Relaxed structures from a DFT study of Zr(NEtMe)4 adsorbed on amorphous SiO2 with 4.1 Si-CH3 per nm²

They can include metastable forms and reference structures, such as a clean host or a free molecule. Learned potentials proposed many of the starting structures, and made any amorphous part.

A slab (C18H56N4O54Si29Zr), relaxed in r2SCAN+rVV10 with the first 34 atoms held:
162
Lattice="12.0481 0 0 -0.1842 12.0409 0 0 0 35" pbc="T T F"
H 6.495 8.504 5
H 1.397 2.37 5.221
H 5.891 4.253 5.189
H 11.44 11.547 5.236
O 0.269 11.591 5.618
O 0.771 2.226 5.933
O 8.161 3.645 6.092
H 10.633 4.226 6.212
Si 6.606 3.958 6.436
Si 6.571 8.685 6.449
Si 0.771 0.764 6.654
O 7.192 10.182 6.744
H 2.94 4.14 6.884
Si 9.444 3.98 7.027
O 5.941 2.668 7.147
O 7.549 7.546 7.092
O 5.076 8.57 7.086
O 2.237 0.405 7.21
O 6.488 5.182 7.481
O 9.145 0.083 7.704
O 11.695 0.874 7.784
O 9.067 5.368 7.81
O 3.884 10.753 7.875
O 9.703 2.679 7.951
Si 7.654 6.183 7.968
Si 7.948 10.878 8
Si 3.326 0.06 8.346
Si 10.2 1.178 8.301
Si 4.285 9.267 8.312
O 8.806 9.659 8.647
O 2.967 8.441 8.835
O 6.863 11.426 9.101
O 5.329 9.28 9.562
O 2.308 11.819 9.685
Si 2.996 4.303 8.335
O 2.984 5.896 8.485
O 4.468 1.165 8.659
Si 5.356 2.518 8.665
O 4.367 3.745 8.985
O 1.779 3.617 9.162
O 7.328 6.455 9.527
Si 2.849 7.032 9.595
O 6.514 2.621 9.811
O 10.335 1.083 9.9
Si 9.223 9.482 10.204
O 1.419 6.83 10.338
O 10.702 10.043 10.446
O 11.708 3.271 10.577
O 4.146 7.031 10.584
Si 1.279 3.337 10.679
O 9.042 7.971 10.714
Si 7.104 11.453 10.712
O 9.018 3.138 10.816
Si 10.442 2.331 10.93
Si 4.983 8.398 10.917
Si 7.572 2.404 11.021
Si 7.703 7.086 10.963
Si 2.026 0.319 11.132
O 7.925 0.837 11.062
O 8.202 10.352 11.094
O 1.971 1.954 11.216
O 0.341 11.85 11.357
O 6.424 7.96 11.514
O 1.656 4.601 11.661
O 5.885 11.223 11.748
Si 1.172 6.161 11.801
Si 11.46 10.605 11.755
O 3.977 9.251 11.856
O 8.057 5.987 12.07
O 0.335 9.355 12.203
O 2.795 11.665 12.249
O 10.744 1.769 12.402
O 11.724 6.211 12.433
O 7.051 2.718 12.531
O 1.961 7.199 12.798
Si 3.384 10.31 12.934
O 10.422 11.193 12.873
H 10.398 4.32 13.125
H 8.919 3.452 13.256
Si 1.167 8.543 13.33
Si 5.997 11.19 13.41
Si 10.329 0.655 13.504
Si 8.575 5.837 13.62
C 9.488 4.238 13.719
H 7.086 9.061 13.725
H 8.309 10.322 13.708
O 8.766 0.965 13.843
H 4.136 4.017 13.847
O 6.222 0.67 13.937
Si 7.359 1.81 13.888
O 2.271 9.581 13.866
Si 11.322 6.64 13.998
O 9.731 6.96 13.986
O 4.562 10.671 13.953
H 2.399 3.812 14.062
C 7.307 10.078 14.051
O 0.07 8.026 14.395
C 3.295 4.26 14.517
H 3.161 5.344 14.507
H 6.299 5.442 14.476
H 6.782 7.127 14.649
H 9.766 3.942 14.728
C 7.132 6.097 14.739
H 0.367 0.718 14.779
H -0.007 4.385 14.762
C 11.355 0.841 15.018
H 4.271 1.988 15.037
H 7.29 10.098 15.144
C 11.926 5.374 15.204
H 4.113 7.155 15.203
C 7.154 2.764 15.443
H 11.221 1.827 15.468
H 6.169 3.239 15.46
H 2.6 1.886 15.552
H 7.904 3.522 15.637
H 0.852 5.703 15.579
H 11.094 0.088 15.764
C 3.583 2.306 15.835
H 7.383 5.929 15.788
N 3.517 3.763 15.862
H 4.82 8.604 15.909
H 11.259 5.29 16.066
C 4.319 7.664 16.148
H 7.178 2.04 16.262
H 2.367 8.541 16.301
H 5.017 7.05 16.728
C 3.039 7.928 16.92
H 4.13 0.606 17.042
C 4.036 1.688 17.148
H 0.867 3.414 17.115
H 0.43 7.597 17.207
N 2.349 6.711 17.322
H 5.011 2.084 17.446
H 6.454 4.285 17.487
Zr 3.244 4.851 17.62
H 3.268 8.544 17.808
C 1.067 7.046 17.917
H 3.33 1.885 17.959
C 0.814 3.239 18.197
H 0.532 6.148 18.23
H 0.783 2.148 18.347
H 6.999 5.684 18.408
H 11.898 3.646 18.537
C 6.375 4.774 18.46
N 4.99 5.139 18.663
H 1.186 7.687 18.806
N 1.954 3.841 18.86
H 7.973 3.57 19.291
C 6.943 3.844 19.53
H 6.348 2.931 19.592
H 5.389 6.951 19.696
C 4.781 6.037 19.786
H 3.73 6.355 19.831
C 2.057 3.511 20.267
H 2.001 2.417 20.4
H 6.947 4.314 20.514
H 3.049 3.813 20.619
H 5.01 5.576 20.756
H -0.012 3.859 20.857
H 1.047 5.262 21.037
C 0.994 4.176 21.138
H 1.139 3.919 22.189

A slab (C18H56N4O54Si29Zr), relaxed in r2SCAN+rVV10 with the first 34 atoms held:
162
Lattice="12.0481 0 0 -0.1842 12.0409 0 0 0 35" pbc="T T F"
H 6.495 8.504 5
H 1.397 2.37 5.221
H 5.891 4.253 5.189
H 11.44 11.547 5.236
O 0.269 11.591 5.618
O 0.771 2.226 5.933
O 8.161 3.645 6.092
H 10.633 4.226 6.212
Si 6.606 3.958 6.436
Si 6.571 8.685 6.449
Si 0.771 0.764 6.654
O 7.192 10.182 6.744
H 2.94 4.14 6.884
Si 9.444 3.98 7.027
O 5.941 2.668 7.147
O 7.549 7.546 7.092
O 5.076 8.57 7.086
O 2.237 0.405 7.21
O 6.488 5.182 7.481
O 9.145 0.083 7.704
O 11.695 0.874 7.784
O 9.067 5.368 7.81
O 3.884 10.753 7.875
O 9.703 2.679 7.951
Si 7.654 6.183 7.968
Si 7.948 10.878 8
Si 3.326 0.06 8.346
Si 10.2 1.178 8.301
Si 4.285 9.267 8.312
O 8.806 9.659 8.647
O 2.967 8.441 8.835
O 6.863 11.426 9.101
O 5.329 9.28 9.562
O 2.308 11.819 9.685
Si 2.998 4.308 8.334
O 2.996 5.901 8.483
O 4.469 1.164 8.659
Si 5.357 2.517 8.668
O 4.364 3.742 8.987
O 1.774 3.637 9.163
O 7.327 6.455 9.527
Si 2.847 7.033 9.596
O 6.508 2.621 9.824
O 10.331 1.08 9.9
Si 9.22 9.48 10.204
O 1.414 6.824 10.331
O 10.7 10.044 10.43
O 11.698 3.273 10.563
O 4.138 7.035 10.592
Si 1.266 3.346 10.675
O 9.038 7.97 10.718
Si 7.105 11.452 10.712
O 9.015 3.139 10.815
Si 10.437 2.331 10.927
Si 4.977 8.403 10.919
Si 7.573 2.401 11.03
Si 7.697 7.086 10.965
Si 2.024 0.331 11.126
O 7.927 0.835 11.06
O 8.203 10.351 11.095
O 1.969 1.966 11.204
O 0.335 11.872 11.336
O 6.418 7.962 11.514
O 1.627 4.604 11.671
Si 11.469 10.613 11.728
Si 1.153 6.168 11.797
O 3.969 9.262 11.85
O 5.888 11.221 11.751
O 8.04 5.986 12.075
O 0.374 9.374 12.143
O 2.789 11.681 12.25
O 10.748 1.77 12.397
O 11.704 6.23 12.427
O 7.079 2.707 12.55
H 3.655 3.654 12.692
O 1.946 7.205 12.793
Si 3.381 10.323 12.931
O 10.439 11.184 12.861
H 10.416 4.335 13.139
H 8.942 3.457 13.273
Si 1.164 8.566 13.299
Si 6.004 11.178 13.412
Si 10.351 0.646 13.496
Si 8.569 5.84 13.622
H 4.254 2.305 13.657
C 4.06 3.379 13.666
C 9.504 4.252 13.73
H 7.092 9.042 13.699
H 8.311 10.306 13.724
O 8.789 0.942 13.842
H 5.012 3.895 13.784
O 6.245 0.654 13.948
Si 7.386 1.792 13.905
O 2.264 9.594 13.86
O 4.561 10.673 13.949
Si 11.3 6.686 13.984
O 9.707 6.986 13.973
C 7.305 10.053 14.048
O 0.036 8.085 14.347
H 6.332 5.365 14.523
H 2.131 3.253 14.61
H 6.728 7.08 14.647
H 0.403 0.675 14.744
H 9.776 3.969 14.744
H 2.881 4.842 14.704
C 3.095 3.769 14.78
H -0.019 4.456 14.836
C 7.131 6.07 14.757
C 11.398 0.833 14.995
H 7.272 10.053 15.141
C 11.907 5.462 15.234
H 2.795 7.37 15.342
H 11.3 1.831 15.426
C 7.22 2.701 15.49
H 6.211 3.106 15.606
H 0.829 5.795 15.611
H 4.301 6.488 15.556
H 7.932 3.499 15.669
H 11.127 0.102 15.76
H 4.403 1.524 15.81
H 7.405 5.932 15.806
C 3.62 7.201 16.045
H 2.667 1.563 16.147
N 3.572 3.476 16.123
H 11.232 5.407 16.091
H 4.168 8.15 16.145
H 7.354 1.948 16.272
C 3.628 2.048 16.385
H 1.352 8.713 16.647
H 1.243 3.368 17.338
N 3.183 6.686 17.327
H 3.822 1.857 17.447
H 0.487 7.388 17.428
H 6.068 7.458 17.374
C 1.2 8.197 17.596
Zr 3.862 4.8 17.713
H 0.687 4.894 18.037
H 7.317 3.378 18.178
C 0.771 3.819 18.216
H 7.731 5.751 18.168
C 2.51 7.662 18.164
H 11.81 3.411 18.302
H 3.187 8.515 18.344
H 0.75 8.909 18.291
H 5.673 2.778 18.403
N 5.832 4.886 18.361
C 6.286 7.323 18.435
C 6.365 3.578 18.691
C 6.783 5.918 18.712
H 7.042 8.055 18.722
H 5.372 7.534 18.994
H 2.324 7.196 19.137
N 2.909 4.111 19.423
C 1.569 3.556 19.481
H 1.607 2.471 19.68
H 6.548 3.474 19.772
H 7.046 5.829 19.781
H 1.034 3.999 20.337
C 3.558 4.014 20.717
H 4.555 4.456 20.684
H 3.659 2.97 21.051
H 2.982 4.543 21.491

A slab (C18H56N4O54Si29Zr), relaxed in r2SCAN+rVV10 with the first 34 atoms held:
162
Lattice="12.0481 0 0 -0.1842 12.0409 0 0 0 35" pbc="T T F"
H 6.495 8.504 5
H 1.397 2.37 5.221
H 5.891 4.253 5.189
H 11.44 11.547 5.236
O 0.269 11.591 5.618
O 0.771 2.226 5.933
O 8.161 3.645 6.092
H 10.633 4.226 6.212
Si 6.606 3.958 6.436
Si 6.571 8.685 6.449
Si 0.771 0.764 6.654
O 7.192 10.182 6.744
H 2.94 4.14 6.884
Si 9.444 3.98 7.027
O 5.941 2.668 7.147
O 7.549 7.546 7.092
O 5.076 8.57 7.086
O 2.237 0.405 7.21
O 6.488 5.182 7.481
O 9.145 0.083 7.704
O 11.695 0.874 7.784
O 9.067 5.368 7.81
O 3.884 10.753 7.875
O 9.703 2.679 7.951
Si 7.654 6.183 7.968
Si 7.948 10.878 8
Si 3.326 0.06 8.346
Si 10.2 1.178 8.301
Si 4.285 9.267 8.312
O 8.806 9.659 8.647
O 2.967 8.441 8.835
O 6.863 11.426 9.101
O 5.329 9.28 9.562
O 2.308 11.819 9.685
Si 2.992 4.304 8.334
O 2.974 5.896 8.494
O 4.468 1.166 8.659
Si 5.356 2.52 8.669
O 4.363 3.746 8.986
O 1.771 3.615 9.155
O 7.325 6.456 9.524
Si 2.842 7.036 9.601
O 6.504 2.626 9.828
O 10.329 1.08 9.899
Si 9.226 9.481 10.201
O 1.413 6.84 10.349
O 10.711 10.031 10.426
O 11.697 3.272 10.569
O 4.14 7.033 10.589
Si 1.267 3.338 10.671
O 9.041 7.971 10.715
Si 7.107 11.453 10.712
O 9.013 3.139 10.82
Si 10.435 2.329 10.929
Si 4.981 8.399 10.918
Si 7.569 2.405 11.036
Si 7.703 7.084 10.961
Si 2.025 0.324 11.129
O 7.921 0.839 11.062
O 8.211 10.356 11.092
O 1.964 1.958 11.207
O 0.34 11.855 11.347
O 6.423 7.955 11.514
O 1.642 4.604 11.652
Si 11.469 10.598 11.733
Si 1.166 6.163 11.81
O 5.893 11.216 11.753
O 3.974 9.257 11.852
O 8.064 5.976 12.058
O 0.365 9.358 12.166
O 2.796 11.676 12.251
O 10.746 1.76 12.395
O 11.727 6.201 12.465
O 7.073 2.713 12.557
H 3.811 3.744 12.559
O 1.959 7.198 12.807
O 10.423 11.171 12.848
Si 3.388 10.318 12.933
H 10.443 4.313 13.171
H 8.958 3.448 13.274
Si 1.172 8.556 13.317
H 4.256 2.277 13.431
Si 6.008 11.178 13.415
Si 10.338 0.632 13.487
C 3.987 3.327 13.551
Si 8.591 5.835 13.605
C 9.515 4.242 13.738
H 7.093 9.044 13.721
H 8.316 10.304 13.713
O 8.78 0.941 13.836
Si 7.379 1.795 13.911
O 2.274 9.588 13.865
O 6.239 0.655 13.95
H 1.92 2.929 14.017
H 4.845 3.847 13.983
Si 11.315 6.673 14.014
O 9.722 6.981 13.971
O 4.567 10.669 13.951
C 7.313 10.06 14.053
C 2.763 3.502 14.445
H 2.456 4.554 14.427
O 0.054 8.07 14.373
H 6.38 5.316 14.52
H 6.691 7.05 14.546
H 0.386 0.634 14.732
C 7.142 6.07 14.719
H 9.761 3.963 14.761
H -0.047 4.45 14.94
C 11.384 0.802 14.983
H 7.293 10.075 15.145
C 11.887 5.47 15.303
H 3.279 7.17 15.288
H 11.299 1.8 15.415
H 4.228 1.403 15.502
C 7.222 2.699 15.504
H 2.492 1.062 15.572
H 7.843 3.58 15.623
H 4.31 5.771 15.552
H 11.106 0.075 15.749
H 6.183 2.984 15.69
H 0.807 5.804 15.688
N 2.974 3.111 15.827
H 7.419 6.009 15.772
C 3.289 1.702 15.983
C 3.887 6.659 16.046
H 11.197 5.454 16.151
H 7.498 1.986 16.287
H 4.733 7.317 16.298
H 2.147 8.81 16.51
H 3.376 1.444 17.046
H 0.818 7.801 17.09
N 3.138 6.269 17.224
H 11.977 3.142 17.284
C 1.722 8.331 17.394
H 0.931 1.704 17.459
Zr 3.21 4.247 17.537
H 6.016 5.588 17.528
C 0.199 2.333 17.967
H 7.139 4.335 18.038
C 2.716 7.381 18.055
H 1.437 9.122 18.091
H 11.356 1.731 18.157
N 5.106 3.89 18.309
C 6.198 4.844 18.311
H 3.603 7.959 18.367
H 6.266 2.135 18.569
H 4.559 1.99 19.014
C 5.416 2.67 19.023
H 2.27 6.973 18.966
N 1.905 3.738 19.056
C 0.75 2.896 19.261
C 6.39 5.58 19.636
H 7.241 6.265 19.581
H -0.039 3.475 19.769
H 5.498 6.163 19.875
H 0.997 2.069 19.95
H 5.667 2.842 20.079
H 3.228 4.964 20.155
C 2.33 4.353 20.303
H 6.575 4.887 20.459
H 1.551 5.006 20.723
H 2.58 3.601 21.067

The free adsorbate (C12H32N4Zr), relaxed in r2SCAN+rVV10:
49
C12H32N4Zr
Zr 0.041 -0.25 0.335
C -0.234 -0.231 -3.704
C -0.887 -0.842 -2.466
N 0.044 -1.286 -1.442
C 0.873 -2.4 -1.849
H 0.4 0.611 -3.42
H 0.381 -0.959 -4.233
H -0.994 0.129 -4.4
H -1.536 -1.68 -2.771
H -1.555 -0.09 -2.023
H 1.478 -2.738 -1.006
H 0.261 -3.251 -2.187
H 1.559 -2.15 -2.669
C -1.888 3.218 -0.752
C -0.905 2.754 0.322
N 0.063 1.775 -0.14
C 1.066 2.348 -1.013
H -2.456 2.368 -1.137
H -1.376 3.69 -1.591
H -2.594 3.945 -0.344
H -0.381 3.633 0.734
H -1.477 2.32 1.148
H 0.646 2.756 -1.943
H 1.799 1.591 -1.309
H 1.618 3.163 -0.519
C -3.067 -2.067 0.175
C -2.814 -1.403 1.514
N -1.586 -0.642 1.52
C -1.368 0.051 2.776
H -2.234 -2.717 -0.101
H -3.182 -1.319 -0.612
H -3.978 -2.667 0.207
H -3.662 -0.743 1.764
H -2.786 -2.167 2.309
H -0.416 0.605 2.76
H -1.313 -0.641 3.629
H -2.158 0.785 2.99
C 3.739 0.71 1.325
C 3.006 -0.455 0.666
N 1.76 -0.832 1.31
C 1.936 -1.468 2.595
H 4.64 0.969 0.766
H 4.04 0.466 2.345
H 3.089 1.588 1.363
H 3.675 -1.329 0.612
H 2.791 -0.191 -0.381
H 2.381 -0.805 3.35
H 2.587 -2.352 2.516
H 0.972 -1.804 2.984
